Relaxed structures from a DFT study of the L12 Al3Sc(111) / 11 atomic planes of Ta-terminated rock-salt TaN(111) / L12 Al3Sc(111) junction

They can include metastable forms and reference structures, such as a clean host or a free molecule. Learned potentials proposed many of the starting structures, and made any amorphous part.

One of the parted halves (60 Al, 65 N, 20 Sc and 78 Ta atoms), relaxed in r2SCAN with the first 32 atoms held:
223
Lattice="11.4422 0 0 -5.7211 9.9092 0 0 0 50" pbc="T T F"
Al 1.066 0.945 6.5
Sc 3.927 0.945 6.5
Al 6.787 0.945 6.5
Sc 9.648 0.945 6.5
Al -0.364 3.423 6.5
Al 2.497 3.423 6.5
Al 5.357 3.423 6.5
Al 8.218 3.423 6.5
Al -1.794 5.9 6.5
Sc 1.066 5.9 6.5
Al 3.927 5.9 6.5
Sc 6.787 5.9 6.5
Al -3.225 8.377 6.5
Al -0.364 8.377 6.5
Al 2.497 8.377 6.5
Al 5.357 8.377 6.5
Al -0.364 1.771 8.868
Al 2.497 1.771 8.868
Al 5.357 1.771 8.868
Al 8.218 1.771 8.868
Sc -1.794 4.248 8.868
Al 1.066 4.248 8.868
Sc 3.927 4.248 8.868
Al 6.787 4.248 8.868
Al -3.225 6.726 8.868
Al -0.364 6.726 8.868
Al 2.497 6.726 8.868
Al 5.357 6.726 8.868
Sc -4.655 9.203 8.868
Al -1.794 9.203 8.868
Sc 1.066 9.203 8.868
Al 3.927 9.203 8.868
Al 2.512 0.125 11.244
Al 8.198 0.106 11.215
Al 11.1 0.11 11.213
Sc 1.071 2.611 11.249
Al 9.647 2.621 11.212
Al -0.358 5.09 11.248
Al 5.351 0.119 11.261
Al 3.928 2.605 11.267
Sc 6.783 2.59 11.277
Al 2.503 5.076 11.269
Al 5.355 5.068 11.266
Al 8.214 5.075 11.269
Al 1.062 7.543 11.262
Sc 3.933 7.546 11.265
Al 6.795 7.536 11.252
Sc -1.797 7.552 11.291
Sc 9.635 0.943 13.478
Al 1.065 0.975 13.551
Al 5.354 3.406 13.648
Al 8.181 3.399 13.622
Al -0.398 3.461 13.571
Al 3.937 5.917 13.648
Al 2.52 8.36 13.597
Al 5.384 8.377 13.603
Al 6.772 0.94 13.653
Sc 3.903 0.964 13.702
Al 2.467 3.433 13.66
Al -1.809 5.894 13.677
Sc 1.076 5.91 13.719
Sc 6.784 5.877 13.707
Al -3.227 8.394 13.652
Al -0.366 8.369 13.657
Al -0.433 1.802 15.675
Al 4.046 9.245 15.805
Sc -4.591 9.379 15.928
Al 8.305 1.553 15.964
Sc -1.923 4.188 15.977
Sc 3.94 4.296 15.982
Sc 1.126 9.062 15.952
Al -0.418 6.664 16.144
Al -3.227 6.813 16.1
Al -1.748 9.277 16.135
Al 5.329 1.645 16.173
Al 2.338 1.985 16.24
Al 6.774 3.963 16.192
Al 0.921 4.323 16.234
Al 2.751 6.834 16.218
Al 5.522 6.794 16.225
Ta -0.005 1.597 18.277
Ta -1.802 7.671 18.316
Ta 7.46 5.378 18.426
Ta 3.218 9.231 18.369
Ta 6.008 0.138 18.52
Ta 2.948 0.705 18.541
Ta 8.336 2.489 18.479
Ta 5.182 3.14 18.451
Ta 2.193 3.816 18.546
Ta 1.229 6.954 18.473
Ta 6.494 8.229 18.522
Ta -0.811 4.671 18.595
Ta 4.274 6.076 18.575
N 4.616 8.091 19.526
N 1.112 0.338 19.596
N 9.705 0.998 19.576
N 6.591 2.019 19.602
N 3.535 2.429 19.741
N 0.486 3.201 19.745
N 8.687 4.205 19.725
N 5.791 4.799 19.744
N 2.486 5.688 19.742
N -0.58 6.504 19.691
N -3.505 7.086 19.752
N 1.666 8.556 19.808
N -1.333 9.311 19.764
Ta -1.381 2.799 20.726
Ta 7.815 0.559 20.752
Ta 3.886 4.323 20.78
Ta 6.015 6.701 20.809
Ta -3.206 8.994 20.817
Ta 5.05 1.227 20.933
Ta 0.73 5.118 20.851
Ta 5.325 9.596 20.926
Ta 3.171 7.387 21.014
Ta 1.79 1.923 21.061
Ta 7.069 3.525 21.124
Ta -2.186 5.807 21.053
Ta -0.104 7.997 21.11
N 3.477 9.314 22.021
N 3.299 0.612 22.147
N -0.127 1.566 22.124
N 5.15 3.102 22.136
N 2.155 3.9 22.073
N 7.324 5.458 22.08
N -2.029 7.68 22.121
N 8.526 2.142 22.153
N -0.836 4.435 22.214
N 4.433 5.922 22.21
N 1.405 6.74 22.222
N 6.589 8.264 22.208
N 0.521 9.751 22.225
Ta 1.357 0.261 23.222
Ta 6.595 1.752 23.237
Ta 3.336 2.441 23.313
Ta 8.729 4.03 23.316
Ta -0.51 6.436 23.349
Ta 4.681 7.857 23.329
Ta 1.966 8.547 23.401
Ta 9.706 0.898 23.548
Ta 0.578 3.227 23.487
Ta 5.793 4.743 23.547
Ta -1.292 9.211 23.511
Ta 2.716 5.493 23.567
Ta -3.54 6.945 23.552
N 4.854 1.242 24.503
N 0.744 5.085 24.546
N -1.28 2.814 24.56
N 6.067 6.699 24.633
N -3.225 8.857 24.566
N 5.445 9.526 24.597
N 7.83 0.412 24.652
N 1.777 1.813 24.739
N 7.142 3.291 24.718
N 4.071 4.007 24.667
N -2.086 5.656 24.701
N 0.199 8.025 24.725
N 3.046 7.276 24.811
Ta 2.204 3.758 25.748
Ta 7.442 5.232 25.708
Ta -1.76 7.58 25.748
Ta 4.435 5.898 25.76
Ta 3.626 9.092 25.812
Ta 3.228 0.557 25.866
Ta -0.05 1.385 25.914
Ta 8.592 2.058 25.89
Ta 0.34 9.886 25.911
Ta 5.391 2.756 25.982
Ta -0.79 4.419 26.012
Ta 1.298 6.57 25.982
Ta -4.801 8.345 26.028
N 1.464 0.352 27.084
N 3.458 2.478 27.084
N 0.656 3.051 27.144
N 8.766 3.975 27.107
N 5.738 4.715 27.142
N -0.57 6.375 27.117
N -3.473 6.851 27.123
N 1.779 8.499 27.146
N 6.863 1.489 27.176
N 2.792 5.42 27.194
N 4.804 7.646 27.173
N -1.237 9.152 27.238
N 9.633 0.7 27.266
Ta -1.238 2.588 28.186
Ta 0.823 4.938 28.179
Ta 4.897 1.185 28.263
Ta 6.964 3.294 28.326
Ta -3.164 8.736 28.262
Ta 5.491 9.456 28.262
Ta 4.065 4.096 28.517
Ta -2.113 5.683 28.528
Ta 6.248 6.475 28.51
Ta 1.888 1.894 28.594
Ta 2.995 7.265 28.55
Ta 0.08 7.939 28.583
Ta 7.958 0.233 28.655
N 3.247 0.474 29.576
N 0.011 1.326 29.573
N 8.447 2.157 29.557
N 2.147 3.812 29.577
N -0.78 4.274 29.571
N 7.546 4.983 29.567
N 4.366 5.974 29.595
N -1.799 7.621 29.593
N 3.82 8.994 29.602
N 0.3 9.824 29.619
N 5.416 2.732 29.734
N 1.345 6.437 29.671
N 6.639 8.317 29.697
Ta 3.585 2.391 30.705
Ta 5.793 4.659 30.729
Ta -0.444 6.164 30.716
Ta -3.49 6.89 30.69
Ta 1.782 8.419 30.726
Ta 1.417 0.126 30.785
Ta 9.747 0.871 30.815
Ta 6.766 1.558 30.846
Ta 0.483 3.088 30.791
Ta 8.877 3.824 30.812
Ta 4.88 7.654 30.81
Ta 2.761 5.365 30.87
Ta -1.28 9.217 30.901

One of the parted halves (60 Al and 20 Sc atoms), relaxed in r2SCAN with the first 32 atoms held:
80
Lattice="11.4422 0 0 -5.7211 9.9092 0 0 0 50" pbc="T T F"
Al 0.254 1.743 40.414
Sc 3.115 1.743 40.414
Al 5.975 1.743 40.414
Sc 8.836 1.743 40.414
Al -1.176 4.22 40.414
Al 1.685 4.22 40.414
Al 4.545 4.22 40.414
Al 7.406 4.22 40.414
Al -2.606 6.697 40.414
Sc 0.254 6.697 40.414
Al 3.115 6.697 40.414
Sc 5.975 6.697 40.414
Al -4.037 9.175 40.414
Al -1.176 9.175 40.414
Al 1.685 9.175 40.414
Al 4.545 9.175 40.414
Al 1.685 0.917 42.782
Al 4.545 0.917 42.782
Al 7.406 0.917 42.782
Al 10.266 0.917 42.782
Sc 0.254 3.394 42.782
Al 3.115 3.394 42.782
Sc 5.975 3.394 42.782
Al 8.836 3.394 42.782
Al -1.176 5.872 42.782
Al 1.685 5.872 42.782
Al 4.545 5.872 42.782
Al 7.406 5.872 42.782
Sc -2.606 8.349 42.782
Al 0.254 8.349 42.782
Sc 3.115 8.349 42.782
Al 5.975 8.349 42.782
Al 0.26 1.718 33.165
Al 5.981 1.719 33.166
Al -1.194 4.235 33.168
Al 1.708 4.232 33.163
Al 4.527 4.235 33.167
Al 7.43 4.231 33.163
Al -2.601 6.673 33.164
Al 3.12 6.673 33.166
Al -4.055 9.19 33.168
Al -1.152 9.187 33.163
Al 1.666 9.19 33.167
Al 4.57 9.186 33.163
Sc 3.118 1.744 33.331
Sc 8.84 1.744 33.331
Sc 0.258 6.699 33.331
Sc 5.979 6.698 33.331
Al 1.666 0.906 35.622
Al 4.567 0.906 35.624
Al 7.387 0.906 35.622
Al 10.288 0.906 35.624
Al 3.117 3.419 35.622
Al 8.838 3.419 35.622
Al -1.194 5.861 35.622
Al 1.706 5.861 35.624
Al 4.526 5.861 35.622
Al 7.427 5.861 35.624
Al 0.256 8.374 35.622
Al 5.977 8.374 35.622
Sc 0.255 3.395 35.69
Sc 5.976 3.395 35.69
Sc -2.605 8.35 35.69
Sc 3.116 8.35 35.69
Sc 0.255 0.092 38.02
Al 3.116 0.096 38.036
Sc 5.976 0.092 38.019
Al 8.837 0.096 38.036
Al -1.179 2.566 38.036
Al 1.689 2.567 38.036
Al 4.542 2.566 38.036
Al 7.41 2.567 38.036
Sc -2.605 5.046 38.019
Sc 3.116 5.046 38.019
Al 0.255 5.051 38.036
Al 5.977 5.051 38.036
Al -4.04 7.521 38.036
Al -1.171 7.521 38.036
Al 1.681 7.521 38.036
Al 4.55 7.522 38.036
